Relaxed point defects in TbAl4Ag8 (I4/mmm)

Each is one defect in a periodic cell, named by the atoms that it adds and removes. Nearby atoms may have rearranged, and its site needn't be the most stable one. Unless it was free, the lattice is the bulk crystal's, which may come from another functional.

One Al vacancy (Ag32Al15Tb4), relaxed in r2SCAN:
51
Lattice="9.3648 0 -5.4086 0 -9.3648 -5.4086 -9.3648 0 -5.4086" pbc="T T T"
Ag 0.005 -7.726 -13.563
Ag -2.26 -6.97 -12.168
Ag 2.228 -6.916 -12.165
Ag -4.692 -7.109 -10.817
Ag 4.666 -7.003 -10.817
Al -0.024 -5.982 -10.817
Ag -3.021 -4.703 -10.817
Ag 3.07 -4.66 -10.817
Al 0.016 -3.314 -10.817
Ag -2.26 -6.97 -9.467
Ag -7.081 -6.94 -9.456
Ag 2.228 -6.916 -9.469
Ag 7.087 -6.928 -9.464
Ag -2.277 -2.437 -9.464
Ag 2.284 -2.425 -9.456
Al 4.669 -7.958 -8.157
Ag 0.005 -1.639 -8.154
Al -4.695 -1.407 -8.157
Al -4.695 -7.958 -8.069
Ag 0.005 -7.726 -8.072
Al -8.078 -4.682 -8.113
Tb -4.688 -4.682 -8.113
Al -1.363 -4.682 -8.113
Al 1.287 -4.682 -8.113
Tb 4.677 -4.682 -8.113
Al 8.002 -4.682 -8.113
Al 4.669 -1.407 -8.069
Ag -2.332 0 -8.148
Ag 2.351 0 -8.083
Ag -2.277 -6.928 -6.762
Ag 2.284 -6.94 -6.769
Ag -7.081 -2.425 -6.769
Ag -2.26 -2.395 -6.759
Ag 2.228 -2.448 -6.757
Ag 7.087 -2.437 -6.762
Al 0.016 -6.05 -5.409
Ag -3.021 -4.662 -5.409
Ag 3.07 -4.705 -5.409
Al -0.024 -3.383 -5.409
Ag 4.666 -2.362 -5.409
Ag -4.692 -2.256 -5.409
Al -3.182 0 -5.409
Tb 0.077 0 -5.409
Al 3.308 0 -5.409
Al 6.07 0 -5.409
Tb 9.361 0 -5.409
Ag -2.26 -2.395 -4.058
Ag 2.228 -2.448 -4.06
Ag 0.005 -1.639 -2.663
Ag -2.332 0 -2.669
Ag 2.351 0 -2.735
